Relaxed crystal structures

Y2CoN3 (Immm), relaxed in r2SCAN:
{"group": "Immm", "cell": {"a": 3.664, "b": 3.372, "c": 12.135}, "sites": [["Y", "4i", 0, 0, 0.352], ["Co", "2a", 0, 0, 0], ["N", "4i", 0, 0, 0.1601], ["N", "2b", 0.5, 0, 0]]}

YCoN2 (I-42d), relaxed in r2SCAN:
{"group": "I-42d", "cell": {"a": 5.534, "c": 6.204}, "sites": [["Co", "4a", 0, 0, 0], ["Y", "4b", 0, 0, 0.5], ["N", "8d", 0.1834, 0.25, 0.125]]}

YCoN2 (P4/mmm), relaxed in r2SCAN:
{"group": "P4/mmm", "cell": {"a": 3.736, "c": 3.298}, "sites": [["Co", "1a", 0, 0, 0], ["Y", "1d", 0.5, 0.5, 0.5], ["N", "2f", 0, 0.5, 0]]}

CaY3Co2N6 (Cm), relaxed in r2SCAN:
{"group": "Cm", "cell": {"a": 12.591, "b": 3.657, "c": 6.809, "beta": 105.64}, "sites": [["Ca", "2a", 0.352, 0, 0.176], ["Y", "2a", 0.3515, 0, 0.6772], ["Y", "2a", 0.6472, 0, 0.3237], ["Y", "2a", 0.6495, 0, 0.8259], ["Co", "2a", -0.003, 0, -0.0029], ["Co", "2a", -0.0042, 0, 0.5003], ["N", "2a", 0.156, 0, 0.0794], ["N", "2a", 0.1594, 0, 0.579], ["N", "2a", 0.8423, 0, 0.4326], ["N", "2a", 0.8414, 0, 0.9085], ["N", "2a", 0.5019, 0, -0.0025], ["N", "2a", 0.5039, 0, 0.5073]]}

Y3Co3Sb4 (Fdd2), relaxed in r2SCAN:
{"group": "Fdd2", "cell": {"a": 13.451, "b": 13.626, "c": 9.626}, "sites": [["Y", "8a", 0, 0, 0], ["Y", "16b", 0.0564, 0.1895, 0.632], ["Co", "8a", 0, 0, 0.4982], ["Co", "16b", 0.0686, 0.3181, 0.3806], ["Sb", "16b", 0.0579, 0.1258, 0.3187], ["Sb", "16b", 0.1248, 0.4447, 0.197]]}

YTiCoSn (F-43m), relaxed in r2SCAN:
{"group": "F-43m", "cell": {"a": 6.781}, "sites": [["Sn", "4a", 0, 0, 0], ["Ti", "4b", 0.5, 0.5, 0.5], ["Co", "4c", 0.25, 0.25, 0.25], ["Y", "4d", 0.75, 0.75, 0.75]]}

LaYCoN3 (Imm2), relaxed in r2SCAN:
{"group": "Imm2", "cell": {"a": 3.75, "b": 3.527, "c": 12.384}, "sites": [["Co", "2a", 0, 0, 0], ["Y", "2a", 0, 0, 0.3547], ["La", "2a", 0, 0, 0.6482], ["N", "2a", 0, 0, 0.1609], ["N", "2a", 0, 0, 0.845], ["N", "2b", 0, 0.5, 0.4942]]}
